Relaxed structures: R-3m NaScO2(0001) on P42/nmc HfO2(101)

8 cells of NaScO2(0001) on 3 of HfO2(101), with [1-210] along [10-1]; the film is strained by −0.7% and −2.2% in the plane and +0.7% along its normal. The learned potential PET-MAD placed the film on the substrate, for up to three pairs of terminations. DFT then relaxed up to 6 Å on each side of the interface, with the rest of the substrate held and the rest of the film rigid, and the same atoms of each slab alone.

The interface (42 Hf, 32 Na, 148 O and 32 Sc atoms), relaxed in r2SCAN+rVV10:
254
Lattice="0 6.265 0 -10.6927 0 0 0 0 56" pbc="T T F"
O -8.926 5.683 6.654
O -5.362 5.683 6.654
O -1.798 5.683 6.654
O -7.128 2.238 6.857
O -3.564 2.238 6.857
O 0 2.238 6.857
Hf -8.917 1.302 7.488
Hf -5.352 1.302 7.488
Hf -1.788 1.302 7.488
Hf -10.681 4.524 7.584
Hf -7.116 4.524 7.584
Hf -3.552 4.524 7.584
O -8.907 3.644 8.169
O -5.343 3.644 8.169
O -1.778 3.644 8.169
O -7.134 0.114 8.414
O -3.57 0.114 8.414
O -0.006 0.114 8.414
O -8.915 1.509 9.555
O -5.35 1.509 9.555
O -1.786 1.509 9.555
O -10.691 4.261 9.818
O -7.126 4.261 9.818
O -3.562 4.261 9.818
Hf -8.911 3.38 10.414
Hf -5.347 3.38 10.414
Hf -1.783 3.38 10.414
Hf -10.692 0.277 10.458
Hf -7.127 0.277 10.458
Hf -3.563 0.277 10.458
O -8.91 5.679 11.041
O -5.346 5.679 11.041
O -1.782 5.679 11.041
O -7.128 2.149 11.308
O -3.564 2.149 11.308
O 0 2.149 11.308
O -8.911 3.565 12.498
O -5.346 3.565 12.498
O -1.782 3.565 12.498
O -7.128 0.022 12.782
O -3.564 0.022 12.782
O 0 0.022 12.782
Hf -7.128 2.3 13.373
Hf -3.564 2.3 13.373
Hf 0 2.3 13.373
Hf -8.911 5.433 13.373
Hf -5.346 5.433 13.373
Hf -1.782 5.433 13.373
O -8.911 1.446 13.964
O -5.346 1.446 13.964
O -1.782 1.446 13.964
O -7.128 4.168 14.248
O -3.564 4.168 14.248
O 0 4.168 14.248
O -8.911 5.593 15.429
O -5.346 5.593 15.429
O -1.782 5.593 15.429
O -7.128 2.05 15.713
O -3.564 2.05 15.713
O 0 2.05 15.713
Hf -8.911 1.196 16.304
Hf -5.346 1.196 16.304
Hf -1.782 1.196 16.304
Hf -7.128 4.328 16.304
Hf -3.564 4.328 16.304
Hf 0 4.328 16.304
O -8.911 3.474 16.895
O -5.346 3.474 16.895
O -1.782 3.474 16.895
O -7.128 6.196 17.179
O -3.564 6.196 17.179
O 0 6.196 17.179
O -8.911 1.356 18.361
O -5.346 1.356 18.361
O -1.782 1.356 18.361
O -7.128 4.077 18.645
O -3.564 4.077 18.645
O 0 4.077 18.645
Hf -7.128 0.091 19.235
Hf -3.564 0.091 19.235
Hf 0 0.091 19.235
Hf -8.911 3.223 19.235
Hf -5.346 3.223 19.235
Hf -1.782 3.223 19.235
O -8.911 5.502 19.826
O -5.346 5.502 19.826
O -1.782 5.502 19.826
O -7.128 1.959 20.11
O -3.564 1.959 20.11
O 0 1.959 20.11
O -8.896 3.368 21.315
O -5.414 3.396 21.318
O -1.844 3.424 21.282
O -3.608 6.07 21.549
O -10.629 6.058 21.563
O -7.127 6.149 21.641
Hf -7.096 2.144 22.205
Hf -0.013 2.101 22.174
Hf -3.471 2.161 22.161
Hf -8.889 5.22 22.171
Hf -5.34 5.248 22.193
Hf -1.772 5.312 22.162
O -1.755 1.181 22.43
O -5.269 1.297 22.81
O -8.913 1.312 22.858
O -0.127 3.939 23.061
O -7.185 4.008 23.136
O -3.619 4.04 23.076
O -9.11 5.393 24.197
O -1.829 5.511 24.23
O -5.429 5.439 24.292
O -3.34 1.855 24.378
O -7.045 1.796 24.466
O -0.146 1.784 24.54
Hf -5.115 1.115 24.939
Hf -8.853 1.035 24.984
Hf -0.051 4.115 25.092
Hf -3.557 4.268 25.093
Hf -7.18 4.237 25.185
Hf -1.726 0.868 25.502
O -8.93 3.19 25.646
O -5.272 3.215 25.743
O -1.857 3.369 25.88
O -7.523 6.026 26.043
O -3.603 6.151 25.994
O -0.209 5.907 26.144
Na -7.293 0.954 28.137
Na -4.694 2.711 28.131
Na -1.91 4.234 28.118
Na -9.92 5.736 28.16
O -5.508 1.067 29.396
O -2.839 2.632 29.362
O -0.148 4.183 29.424
O -0.126 0.993 29.471
O -8.14 2.541 29.484
O -5.491 4.147 29.512
O -8.178 5.741 29.473
O -2.793 5.695 29.483
Sc -3.689 1.006 30.463
Sc -1.016 2.568 30.477
Sc -9.034 4.123 30.508
Sc -6.367 5.701 30.526
Sc -9.055 1.03 30.623
Sc -6.386 2.603 30.616
Sc -3.711 4.177 30.601
Sc -1.036 5.734 30.612
O -1.932 1.05 31.643
O -7.254 1.015 31.703
O -9.958 2.602 31.663
O -4.573 2.573 31.671
O -1.913 4.136 31.675
O -7.275 4.167 31.681
O -9.938 5.706 31.697
O -4.592 5.751 31.657
Na -5.474 1.025 33.247
Na -2.808 2.585 33.238
Na -0.141 4.149 33.247
Na -0.152 1.038 33.264
Na -8.167 2.602 33.271
Na -5.488 4.168 33.267
Na -8.16 5.718 33.256
Na -2.821 5.74 33.259
O -9.053 1.03 34.84
O -3.707 1.03 34.84
O -6.38 2.596 34.84
O -1.033 2.596 34.84
O -9.053 4.162 34.84
O -3.707 4.162 34.84
O -6.38 5.728 34.84
O -1.033 5.728 34.84
Sc -7.269 1.03 35.964
Sc -1.922 1.03 35.964
Sc -9.942 2.596 35.964
Sc -4.596 2.596 35.964
Sc -7.269 4.162 35.964
Sc -1.922 4.162 35.964
Sc -9.942 5.729 35.964
Sc -4.596 5.729 35.964
O -5.485 1.03 37.088
O -0.138 1.03 37.088
O -8.158 2.596 37.088
O -2.811 2.596 37.088
O -5.485 4.163 37.088
O -0.138 4.163 37.088
O -8.158 5.729 37.088
O -2.811 5.729 37.088
Na -9.051 1.029 38.659
Na -3.705 1.029 38.659
Na -6.378 2.596 38.659
Na -1.032 2.596 38.659
Na -9.051 4.162 38.659
Na -3.705 4.162 38.659
Na -6.378 5.728 38.659
Na -1.032 5.728 38.659
O -7.271 1.03 40.23
O -1.924 1.03 40.23
O -9.944 2.596 40.23
O -4.598 2.596 40.23
O -7.271 4.162 40.23
O -1.924 4.162 40.23
O -9.944 5.728 40.23
O -4.598 5.728 40.23
Sc -5.487 1.03 41.354
Sc -0.14 1.03 41.354
Sc -8.16 2.596 41.354
Sc -2.813 2.596 41.354
Sc -5.487 4.162 41.354
Sc -0.14 4.162 41.354
Sc -8.16 5.729 41.354
Sc -2.813 5.729 41.354
O -9.049 1.03 42.478
O -3.703 1.03 42.478
O -6.376 2.596 42.478
O -1.029 2.596 42.478
O -9.049 4.163 42.478
O -3.703 4.163 42.478
O -6.376 5.729 42.478
O -1.029 5.729 42.478
Na -7.272 1.038 44.067
Na -1.917 1.022 44.053
Na -9.936 2.588 44.053
Na -4.599 2.604 44.067
Na -7.263 4.154 44.053
Na -1.926 4.17 44.067
Na -9.946 5.737 44.067
Na -4.59 5.721 44.053
O -5.495 1.049 45.595
O -0.126 1.011 45.621
O -8.146 2.578 45.621
O -2.822 2.615 45.595
O -5.472 4.144 45.621
O -0.149 4.181 45.595
O -8.168 5.747 45.595
O -2.799 5.71 45.621
Sc -3.693 1.017 46.673
Sc -1.019 2.583 46.673
Sc -9.039 4.149 46.673
Sc -6.366 5.715 46.673
Sc -9.058 1.05 46.798
Sc -6.385 2.616 46.798
Sc -3.712 4.182 46.798
Sc -1.038 5.748 46.798
O -1.93 1.062 47.78
O -9.949 2.628 47.78
O -7.276 4.194 47.78
O -4.603 5.76 47.78
O -7.238 0.991 47.869
O -4.565 2.558 47.869
O -1.892 4.124 47.869
O -9.912 5.69 47.869
Na -5.434 0.977 49.188
Na -2.76 2.543 49.188
Na -0.087 4.109 49.188
Na -8.107 5.676 49.188

The strained slab of R-3m NaScO2(0001) alone (32 Na, 64 O and 32 Sc atoms), relaxed in r2SCAN+rVV10:
128
Lattice="0 6.265 0 -10.6927 0 0 0 0 34.56" pbc="T T F"
Na -7.383 1.145 6.758
Na -4.71 2.711 6.758
Na -2.037 4.277 6.758
Na -10.056 5.843 6.758
O -5.582 1.128 8.022
O -2.909 2.694 8.022
O -0.236 4.261 8.022
O -8.255 5.827 8.022
O -0.198 1.055 8.121
O -8.218 2.621 8.121
O -5.545 4.188 8.121
O -2.871 5.754 8.121
Sc -3.762 1.064 9.11
Sc -1.089 2.63 9.11
Sc -9.108 4.196 9.11
Sc -6.435 5.763 9.11
Sc -9.129 1.1 9.244
Sc -6.456 2.666 9.244
Sc -3.783 4.232 9.244
Sc -1.11 5.799 9.244
O -7.324 1.067 10.312
O -2.003 1.11 10.28
O -4.651 2.633 10.312
O -10.023 2.676 10.28
O -7.35 4.242 10.28
O -1.978 4.199 10.312
O -9.998 5.765 10.312
O -4.677 5.808 10.28
Na -5.549 1.077 11.868
Na -0.215 1.097 11.887
Na -2.876 2.644 11.868
Na -8.235 2.663 11.887
Na -5.561 4.229 11.887
Na -0.202 4.21 11.868
Na -8.222 5.776 11.868
Na -2.888 5.796 11.887
O -9.119 1.087 13.46
O -3.773 1.087 13.46
O -6.446 2.653 13.46
O -1.1 2.653 13.46
O -9.119 4.22 13.46
O -3.773 4.22 13.46
O -6.446 5.786 13.46
O -1.1 5.786 13.46
Sc -7.335 1.087 14.584
Sc -1.989 1.087 14.584
Sc -10.008 2.654 14.584
Sc -4.662 2.654 14.584
Sc -7.335 4.22 14.584
Sc -1.989 4.22 14.584
Sc -10.008 5.786 14.584
Sc -4.662 5.786 14.584
O -5.551 1.088 15.708
O -0.205 1.088 15.708
O -8.224 2.654 15.708
O -2.878 2.654 15.708
O -5.551 4.22 15.708
O -0.205 4.22 15.708
O -8.224 5.786 15.708
O -2.878 5.786 15.708
Na -9.117 1.087 17.279
Na -3.771 1.087 17.279
Na -6.444 2.653 17.279
Na -1.098 2.653 17.279
Na -9.117 4.219 17.279
Na -3.771 4.219 17.279
Na -6.444 5.785 17.279
Na -1.098 5.785 17.279
O -7.337 1.087 18.85
O -1.991 1.087 18.85
O -10.01 2.653 18.85
O -4.664 2.653 18.85
O -7.337 4.22 18.85
O -1.991 4.22 18.85
O -10.01 5.786 18.85
O -4.664 5.786 18.85
Sc -5.553 1.087 19.974
Sc -0.207 1.087 19.974
Sc -8.226 2.654 19.974
Sc -2.88 2.654 19.974
Sc -5.553 4.22 19.974
Sc -0.207 4.22 19.974
Sc -8.226 5.786 19.974
Sc -2.88 5.786 19.974
O -9.115 1.088 21.098
O -3.769 1.088 21.098
O -6.442 2.654 21.098
O -1.096 2.654 21.098
O -9.115 4.22 21.098
O -3.769 4.22 21.098
O -6.442 5.786 21.098
O -1.096 5.786 21.098
Na -7.339 1.095 22.686
Na -1.983 1.079 22.672
Na -10.003 2.646 22.672
Na -4.666 2.662 22.686
Na -7.33 4.212 22.672
Na -1.992 4.228 22.686
Na -10.012 5.794 22.686
Na -4.656 5.778 22.672
O -5.562 1.106 24.215
O -0.192 1.069 24.241
O -8.212 2.635 24.241
O -2.889 2.672 24.215
O -5.539 4.201 24.241
O -0.215 4.239 24.215
O -8.235 5.805 24.215
O -2.866 5.768 24.241
Sc -3.759 1.074 25.293
Sc -1.086 2.64 25.293
Sc -9.105 4.207 25.293
Sc -6.432 5.773 25.293
Sc -9.124 1.107 25.418
Sc -6.451 2.673 25.418
Sc -3.778 4.239 25.418
Sc -1.105 5.806 25.418
O -1.996 1.119 26.4
O -10.015 2.685 26.4
O -7.342 4.252 26.4
O -4.669 5.818 26.4
O -7.305 1.049 26.489
O -4.631 2.615 26.489
O -1.958 4.181 26.489
O -9.978 5.747 26.489
Na -5.5 1.034 27.808
Na -2.827 2.6 27.808
Na -0.154 4.167 27.808
Na -8.173 5.733 27.808
